Relaxed point defects in TlScSiS3Se (P21)

Each is one defect in a periodic cell, named by the atoms that it adds and removes. Nearby atoms may have rearranged, and its site needn't be the most stable one. Unless it was free, the lattice is the bulk crystal's, which may come from another functional.

Hf in place of one Sc atom (HfS24Sc7Se8Si8Tl8, charge -1), loosely relaxed in r2SCAN:
56
Lattice="-3.3994 6.4887 -8.2799 -3.3994 -6.4887 -8.2799 -12.4437 0 0.0933" pbc="T T T"
Tl -18.2 0.134 -15.997
Tl -11.673 0.154 -15.945
S -14.013 -1.405 -14.082
S -7.766 -1.34 -13.988
S -13.823 1.845 -13.872
S -7.566 1.806 -13.783
S -16.946 0.733 -13.346
S -10.753 0.738 -12.934
Sc -13.187 0.094 -11.989
Hf -6.53 0.058 -11.9
S -11.83 -2.501 -11.779
S -5.597 -2.487 -11.846
Si -16.412 0.178 -11.314
Si -9.941 0.321 -11.035
S -15.056 -1.436 -10.945
S -8.702 -1.389 -10.868
S -15.069 1.75 -10.738
S -8.513 1.842 -10.667
Se -11.724 0.307 -9.625
Se -5.729 0.242 -9.253
Tl -4.769 3.12 -8.805
Tl -10.778 3.356 -8.75
Tl -10.832 -2.975 -8.729
Tl -4.693 -2.744 -8.749
Tl -8.297 0.189 -7.746
Tl -14.661 0.28 -7.737
Se -7.49 -2.959 -6.86
Se -13.772 -2.796 -6.876
Se -13.72 3.524 -6.859
Se -7.458 3.556 -6.853
S -10.655 -1.41 -5.742
S -4.46 -1.413 -5.746
S -10.408 1.834 -5.574
S -4.217 1.854 -5.61
Si -2.994 -2.919 -5.463
Si -2.985 3.577 -5.494
Si -9.21 -2.914 -5.413
Si -9.198 3.567 -5.42
S -13.6 0.725 -4.614
S -7.352 0.729 -4.628
Sc -12.327 -3.165 -4.507
Sc -12.285 3.251 -4.462
Sc -6.089 -3.185 -4.448
Sc -6.08 3.332 -4.435
Sc -9.715 0.075 -3.666
Sc -3.503 0.09 -3.691
S -8.448 -2.52 -3.484
S -2.203 -2.542 -3.541
Si -12.811 0.302 -2.696
Si -6.604 0.329 -2.698
S -11.593 -1.431 -2.558
S -5.374 -1.401 -2.542
S -11.373 1.823 -2.381
S -5.168 1.856 -2.372
Se -8.317 0.299 -1.253
Se -2.087 0.33 -1.349

Hf in place of one Sc atom (HfS48Sc15Se16Si16Tl16, charge +1), relaxed in r2SCAN:
112
Lattice="-12.4437 -6.4887 0.0933 -9.6213 6.4887 -8.2332 2.8224 -12.9774 -8.3265" pbc="T T T"
Tl -17.925 -12.766 -15.988
Se -10.927 -9.466 -15.186
S -14.06 -7.884 -14.052
S -7.832 -7.849 -14.112
S -13.87 -11.155 -13.887
S -7.597 -4.705 -13.934
Si -6.433 -9.422 -13.809
Si -18.837 -9.423 -13.688
Si -12.642 -9.425 -13.735
S -17.056 -12.314 -12.906
S -10.783 -12.246 -12.936
S -17.005 -5.77 -12.887
S -10.778 -5.759 -12.946
Sc -9.533 -9.714 -12.78
Sc -3.305 -9.671 -12.823
Sc -9.518 -3.186 -12.805
Sc -15.711 -9.63 -12.742
Hf -6.921 -6.441 -12.07
Sc -13.134 -12.922 -11.985
Sc -13.125 -6.416 -11.978
S -5.706 -8.954 -11.875
Sc -19.348 -6.44 -11.925
S -11.866 -15.479 -11.83
S -18.064 -9.019 -11.77
S -11.856 -9.004 -11.816
S -11.851 -2.528 -11.833
Si -3.785 -6.203 -11.078
Si -10 -12.676 -11.016
Si -16.21 -6.178 -10.973
Si -9.992 -6.187 -11.036
Si -9.994 0.289 -11.022
S -8.781 -14.408 -10.865
S -8.745 -7.913 -10.899
S -2.57 -7.924 -10.911
S -8.781 -1.452 -10.873
S -14.985 -7.91 -10.813
S -8.485 -4.703 -10.77
S -14.998 -1.43 -10.826
S -14.838 -11.141 -10.673
S -8.581 -11.139 -10.701
S -2.359 -11.131 -10.744
S -14.787 -4.644 -10.664
S -8.569 1.822 -10.704
Se -5.563 -6.227 -9.696
Se -11.725 -12.704 -9.575
Se -5.497 -12.709 -9.613
Se -11.675 -6.197 -9.568
Se -11.712 0.264 -9.572
Se -17.924 -6.219 -9.519
Tl -4.651 -16.007 -8.863
Tl -10.881 -16.002 -8.833
Tl -4.673 -9.566 -8.838
Tl -10.907 -9.549 -8.782
Tl -17.093 -3.017 -8.767
Tl -10.917 -2.962 -8.774
Tl -4.658 -2.966 -8.835
Tl -10.896 3.443 -8.843
Tl -2.122 -12.767 -7.735
Tl -8.34 -12.747 -7.672
Tl -8.398 -6.267 -7.65
Tl -2.108 -6.255 -7.703
Tl -8.336 0.228 -7.667
Tl -14.57 -6.249 -7.621
Tl -14.587 0.222 -7.639
Se -1.303 -9.459 -6.964
Se -7.51 -15.952 -6.906
Se -13.753 -9.452 -6.865
Se -7.535 -9.457 -6.916
Se -13.767 -2.963 -6.866
Se -7.54 -2.964 -6.92
Se -7.532 3.527 -6.912
S -10.667 -14.413 -5.784
S -10.67 -7.902 -5.776
S -4.444 -7.893 -5.833
S -10.678 -1.398 -5.78
S -4.449 -1.402 -5.831
S -4.24 -11.163 -5.67
S -4.241 -4.674 -5.672
S -16.91 -1.4 -5.729
S -10.46 -11.174 -5.613
S -16.7 -4.666 -5.562
S -10.465 -4.669 -5.614
S -10.475 1.83 -5.634
Si -9.245 -9.435 -5.458
Si -3.023 -9.427 -5.515
Si -9.251 -2.93 -5.464
Si -3.028 -2.938 -5.511
Si -15.483 -2.931 -5.415
S -7.387 -5.755 -4.658
S -1.162 -5.766 -4.703
S -13.61 -5.757 -4.614
S -7.401 0.77 -4.642
Sc -12.336 -9.686 -4.455
Sc -6.114 -9.674 -4.51
Sc -12.342 -3.189 -4.459
Sc -6.119 -3.19 -4.511
Sc -3.511 -6.431 -3.753
Sc -9.729 -6.437 -3.695
Sc -9.736 0.058 -3.7
Sc -3.508 0.06 -3.744
S -8.461 -2.499 -3.552
S -2.239 -2.514 -3.595
S -8.457 -9.009 -3.544
Si -12.821 -6.188 -2.701
Si -6.592 -6.183 -2.746
Si -6.602 0.312 -2.737
S -5.386 -1.424 -2.598
S -11.602 -7.923 -2.539
S -11.397 -4.654 -2.381
S -5.171 -4.647 -2.433
Se -8.303 -6.218 -1.289
Se -2.091 0.27 -1.341

Hf in place of one Sc atom (HfS48Sc15Se16Si16Tl16, atomic moments summing to 0.6 μB), relaxed in r2SCAN:
112
Lattice="-12.4437 -6.4887 0.0933 -9.6213 6.4887 -8.2332 2.8224 -12.9774 -8.3265" pbc="T T T"
Tl -17.954 -12.743 -15.926
Se -10.932 -9.453 -15.192
S -14.053 -7.873 -14.059
S -7.855 -7.861 -14.077
S -13.863 -11.157 -13.895
S -7.631 -4.691 -13.905
Si -6.439 -9.423 -13.806
Si -18.855 -9.426 -13.701
Si -12.645 -9.421 -13.74
S -10.775 -5.759 -12.958
S -17.036 -12.252 -12.884
S -10.786 -12.25 -12.925
S -16.997 -5.757 -12.883
Sc -9.526 -9.69 -12.777
Sc -3.291 -9.668 -12.824
Sc -15.725 -9.636 -12.751
Sc -9.513 -3.198 -12.789
Hf -6.927 -6.435 -12.052
Sc -13.13 -12.914 -11.969
Sc -13.109 -6.411 -11.97
S -5.667 -8.959 -11.889
Sc -19.345 -6.44 -11.936
S -11.865 -15.491 -11.822
S -18.07 -9 -11.787
S -11.856 -8.995 -11.824
S -11.859 -2.515 -11.835
Si -9.941 -6.184 -11.07
Si -3.788 -6.183 -11.066
Si -9.999 -12.675 -11.01
Si -16.205 -6.174 -10.968
Si -9.99 0.299 -11.018
S -8.781 -14.41 -10.858
S -8.757 -7.938 -10.865
S -2.568 -7.916 -10.901
S -8.777 -1.444 -10.864
S -14.98 -7.906 -10.816
S -14.995 -1.426 -10.817
S -14.815 -11.127 -10.67
S -8.58 -11.135 -10.697
S -2.35 -11.124 -10.744
S -8.503 -4.665 -10.722
S -14.784 -4.635 -10.657
S -8.571 1.836 -10.703
Se -11.716 -12.707 -9.558
Se -5.49 -12.699 -9.604
Se -11.656 -6.192 -9.587
Se -5.533 -6.213 -9.641
Se -11.706 0.273 -9.564
Se -17.926 -6.217 -9.521
Tl -10.889 -16.008 -8.807
Tl -4.655 -15.989 -8.843
Tl -10.89 -9.5 -8.796
Tl -4.668 -9.535 -8.838
Tl -17.087 -3.03 -8.759
Tl -10.888 -3.021 -8.804
Tl -4.65 -2.987 -8.849
Tl -10.908 3.459 -8.828
Tl -8.342 -12.756 -7.663
Tl -2.117 -12.749 -7.717
Tl -8.386 -6.266 -7.672
Tl -2.113 -6.267 -7.7
Tl -8.359 0.218 -7.674
Tl -14.543 -6.263 -7.637
Tl -14.568 0.232 -7.621
Se -1.314 -9.451 -6.968
Se -7.522 -15.937 -6.926
Se -13.753 -9.455 -6.865
Se -7.538 -9.456 -6.916
Se -13.759 -2.964 -6.864
Se -7.536 -2.964 -6.914
Se -7.535 3.527 -6.916
S -10.672 -14.395 -5.786
S -10.675 -7.89 -5.772
S -4.455 -7.882 -5.828
S -10.677 -1.397 -5.773
S -4.447 -1.396 -5.823
S -4.239 -11.156 -5.669
S -4.239 -4.671 -5.662
S -16.897 -1.396 -5.722
S -10.463 -11.165 -5.617
S -16.689 -4.67 -5.566
S -10.465 -4.669 -5.613
S -10.48 1.82 -5.628
Si -9.25 -9.425 -5.46
Si -3.029 -9.415 -5.516
Si -9.251 -2.929 -5.46
Si -3.027 -2.932 -5.509
Si -15.473 -2.933 -5.412
S -7.384 -5.756 -4.652
S -1.161 -5.759 -4.697
S -13.608 -5.758 -4.604
S -7.397 0.758 -4.64
Sc -12.338 -9.682 -4.455
Sc -6.113 -9.672 -4.507
Sc -12.342 -3.186 -4.456
Sc -6.116 -3.186 -4.505
Sc -9.726 -6.428 -3.693
Sc -3.503 -6.432 -3.744
Sc -9.738 0.065 -3.693
Sc -3.507 0.065 -3.741
S -2.238 -2.51 -3.594
S -8.457 -9 -3.547
S -8.458 -2.504 -3.548
Si -12.817 -6.182 -2.69
Si -6.589 -6.177 -2.739
Si -6.597 0.319 -2.731
S -5.381 -1.42 -2.586
S -11.6 -7.919 -2.535
S -11.397 -4.645 -2.378
S -5.166 -4.641 -2.423
Se -8.303 -6.209 -1.283
Se -2.089 0.276 -1.331

Hf in place of one Sc atom (HfS24Sc7Se8Si8Tl8, charge +1), relaxed in HSE06:
56
Lattice="-3.3994 6.4887 -8.2799 -3.3994 -6.4887 -8.2799 -12.4437 0 0.0933" pbc="T T T"
Tl -17.916 0.189 -15.998
Tl -11.74 0.202 -15.975
S -7.818 -1.369 -14.101
S -14.051 -1.398 -14.033
S -13.865 1.844 -13.86
S -7.597 1.808 -13.913
S -10.78 0.762 -12.963
S -17.059 0.698 -12.919
Hf -6.925 0.068 -12.074
Sc -13.128 0.088 -11.982
S -11.846 -2.481 -11.785
S -5.693 -2.436 -11.848
Si -10.007 0.308 -11.061
Si -16.239 0.301 -11.005
S -8.756 -1.406 -10.921
S -15.013 -1.404 -10.832
S -8.496 1.78 -10.772
S -14.848 1.842 -10.671
Se -5.565 0.277 -9.711
Se -11.69 0.327 -9.598
Tl -4.694 3.486 -8.853
Tl -10.921 -3.116 -8.755
Tl -4.694 -3.094 -8.829
Tl -10.918 3.52 -8.738
Tl -8.406 0.212 -7.667
Tl -14.495 0.194 -7.633
Se -7.524 -2.942 -6.885
Se -7.513 3.533 -6.868
Se -13.72 -2.95 -6.827
Se -13.729 3.546 -6.821
S -10.653 -1.394 -5.762
S -4.432 -1.429 -5.828
S -4.235 1.846 -5.656
S -10.454 1.85 -5.563
Si -2.989 -2.924 -5.479
Si -3.013 3.562 -5.492
Si -9.233 -2.926 -5.431
Si -9.224 3.57 -5.416
S -7.384 0.747 -4.667
S -13.625 0.79 -4.606
Sc -6.122 -3.165 -4.511
Sc -6.129 3.273 -4.485
Sc -12.309 -3.119 -4.444
Sc -12.324 3.33 -4.433
Sc -3.524 0.072 -3.756
Sc -9.736 0.082 -3.699
S -2.224 -2.493 -3.57
S -8.451 -2.497 -3.522
Si -6.608 0.291 -2.761
Si -12.839 0.33 -2.703
S -11.613 -1.392 -2.55
S -5.39 -1.435 -2.611
S -5.192 1.822 -2.424
S -11.418 1.853 -2.36
Se -2.116 0.279 -1.357
Se -8.319 0.272 -1.305

Hf in place of one Sc atom (HfS24Sc7Se8Si8Tl8, atomic moments summing to 0.6 μB), relaxed in HSE06:
56
Lattice="-3.3994 6.4887 -8.2799 -3.3994 -6.4887 -8.2799 -12.4437 0 0.0933" pbc="T T T"
Tl -11.746 0.189 -15.974
Tl -17.965 0.178 -15.934
S -7.848 -1.383 -14.067
S -14.059 -1.399 -14.035
S -13.854 1.845 -13.864
S -7.622 1.816 -13.87
S -10.793 0.755 -12.978
S -17.032 0.75 -12.897
Hf -6.925 0.055 -12.056
Sc -13.131 0.093 -11.977
S -5.66 -2.444 -11.869
S -11.858 -2.483 -11.794
Si -9.956 0.306 -11.103
Si -16.247 0.315 -10.987
S -8.779 -1.436 -10.881
S -15.016 -1.399 -10.831
S -14.827 1.848 -10.661
S -8.524 1.811 -10.729
Se -5.543 0.3 -9.658
Se -11.684 0.313 -9.628
Tl -10.903 -3.054 -8.77
Tl -4.681 -3.07 -8.831
Tl -10.894 3.431 -8.768
Tl -4.696 3.418 -8.845
Tl -14.45 0.193 -7.659
Tl -8.408 0.2 -7.702
Se -7.517 -2.933 -6.88
Se -7.521 3.541 -6.867
Se -13.716 -2.955 -6.847
Se -13.733 3.542 -6.831
S -10.652 -1.396 -5.761
S -4.429 -1.422 -5.832
S -10.462 1.847 -5.569
S -4.252 1.835 -5.647
Si -2.994 -2.935 -5.494
Si -3.027 3.557 -5.5
Si -9.228 -2.923 -5.432
Si -9.235 3.568 -5.422
S -7.395 0.747 -4.674
S -13.618 0.785 -4.611
Sc -6.106 -3.178 -4.496
Sc -6.12 3.299 -4.476
Sc -12.322 -3.148 -4.449
Sc -12.332 3.335 -4.432
Sc -3.519 0.065 -3.776
Sc -9.735 0.082 -3.699
S -2.219 -2.475 -3.587
S -8.455 -2.495 -3.521
Si -6.612 0.3 -2.769
Si -12.837 0.327 -2.707
S -11.61 -1.393 -2.563
S -5.39 -1.423 -2.618
S -5.189 1.822 -2.436
S -11.416 1.852 -2.364
Se -2.118 0.284 -1.368
Se -8.323 0.284 -1.316

Hf in place of one Sc atom (HfS24Sc7Se8Si8Tl8, charge -1), relaxed in HSE06:
56
Lattice="-3.3994 6.4887 -8.2799 -3.3994 -6.4887 -8.2799 -12.4437 0 0.0933" pbc="T T T"
Tl -18.193 0.125 -15.981
Tl -11.664 0.152 -15.939
S -14.002 -1.414 -14.071
S -7.764 -1.344 -13.978
S -13.819 1.848 -13.858
S -7.566 1.807 -13.758
S -16.948 0.744 -13.334
S -10.763 0.762 -12.937
Sc -13.18 0.093 -11.995
Hf -6.533 0.065 -11.888
S -11.823 -2.48 -11.776
S -5.584 -2.453 -11.843
Si -16.407 0.163 -11.32
Si -9.95 0.319 -11.047
S -15.039 -1.438 -10.947
S -8.709 -1.383 -10.878
S -15.068 1.738 -10.749
S -8.541 1.845 -10.664
Se -11.729 0.304 -9.643
Se -5.772 0.229 -9.271
Tl -4.713 -2.727 -8.763
Tl -4.773 3.073 -8.817
Tl -10.793 3.343 -8.757
Tl -10.848 -2.996 -8.739
Tl -8.285 0.177 -7.755
Tl -14.668 0.266 -7.743
Se -13.773 -2.784 -6.857
Se -7.483 -2.959 -6.843
Se -13.72 3.522 -6.828
Se -7.45 3.555 -6.833
S -10.642 -1.419 -5.743
S -4.45 -1.423 -5.745
S -10.402 1.837 -5.565
S -4.219 1.861 -5.589
Si -2.987 3.581 -5.477
Si -9.201 -2.918 -5.404
Si -2.991 -2.925 -5.45
Si -9.186 3.563 -5.409
S -13.606 0.75 -4.613
S -7.36 0.746 -4.635
Sc -12.323 -3.164 -4.504
Sc -12.277 3.256 -4.456
Sc -6.085 -3.185 -4.442
Sc -6.078 3.338 -4.431
Sc -9.716 0.074 -3.674
Sc -3.502 0.086 -3.703
S -8.439 -2.498 -3.485
S -2.19 -2.531 -3.54
Si -12.816 0.298 -2.707
Si -6.602 0.323 -2.718
S -11.59 -1.425 -2.577
S -5.372 -1.398 -2.559
S -11.38 1.813 -2.385
S -5.173 1.847 -2.382
Se -2.096 0.331 -1.371
Se -8.313 0.299 -1.28
